Relaxed point defects in Ti4Ge3Si (P21/m)

Each is one defect in a periodic cell, named by the atoms that it adds and removes. Nearby atoms may have rearranged, and its site needn't be the most stable one. Unless it was free, the lattice is the bulk crystal's, which may come from another functional.

One interstitial P atom (Ge24PSi8Ti32), relaxed in r2SCAN with the lattice free:
65
Lattice="-5.0309 0 -13.448 10.1243 7.4349 13.4325 10.1243 -7.4349 13.4325" pbc="T T T"
Ti -1.985 -0.917 -7.629
Ge -0.796 0.977 -6.321
Ti -0.598 -0.917 -4.48
Si 1.824 -0.917 -3.641
Si 1.816 2.811 -3.644
Ti 0.7 0.939 -2.205
Ti 3.255 -4.679 -1.229
Ti 3.258 -0.917 -1.214
Ti 3.255 2.845 -1.229
Ge 0.849 -0.917 -0.337
Ge 4.307 -2.857 0.247
Ge 4.307 1.023 0.247
Ge 4.306 4.673 0.343
Ti 1.913 0.936 1.234
Ti 4.45 -0.917 1.843
Ti 4.388 -4.645 2.188
Ti 4.388 2.811 2.188
Ge 6.821 -4.596 3.029
Ge 6.935 -0.917 3.001
Ge 6.821 2.762 3.029
Ge 6.795 6.518 3.035
Si 3.227 0.986 3.66
P 4.499 -0.917 4.092
Ti 5.736 4.668 4.544
Ti 5.792 -2.821 4.64
Ti 5.792 0.987 4.64
Ti 8.296 -4.635 5.476
Ti 8.277 -0.917 5.464
Ti 8.296 2.801 5.476
Ge 5.886 -4.68 6.447
Ge 5.886 2.846 6.447
Ge 5.948 -0.917 6.579
Ge 9.276 -2.789 7.085
Ge 9.276 0.955 7.085
Ge 9.329 4.624 7.111
Ti 6.899 -2.814 8.034
Ti 6.899 0.98 8.034
Ti 6.888 4.681 8.012
Ti 9.516 -4.632 8.949
Ti 9.499 -0.917 8.94
Ti 9.516 2.799 8.949
Si 11.924 -0.917 9.788
Si 11.94 2.79 9.789
Ge 8.376 -6.507 10.395
Ge 8.366 -2.784 10.418
Ge 8.366 0.95 10.418
Ge 8.376 4.673 10.395
Ti 10.824 -2.791 11.213
Ti 10.824 0.957 11.213
Ti 10.824 4.662 11.228
Ti 13.398 -0.917 12.217
Ge 10.984 -0.917 13.015
Ge 10.981 -4.661 13.085
Ge 10.981 2.827 13.085
Ge 14.43 0.928 13.775
Ti 11.995 -2.759 14.617
Ti 11.995 0.925 14.617
Ti 12.038 4.665 14.667
Ti 14.532 -0.917 15.637
Si 13.453 -2.785 17.112
Si 13.453 0.951 17.112
Si 13.351 4.615 17.093
Ti 15.861 0.934 17.976
Ge 15.861 -0.917 19.891
Ti 17.013 0.92 21.445
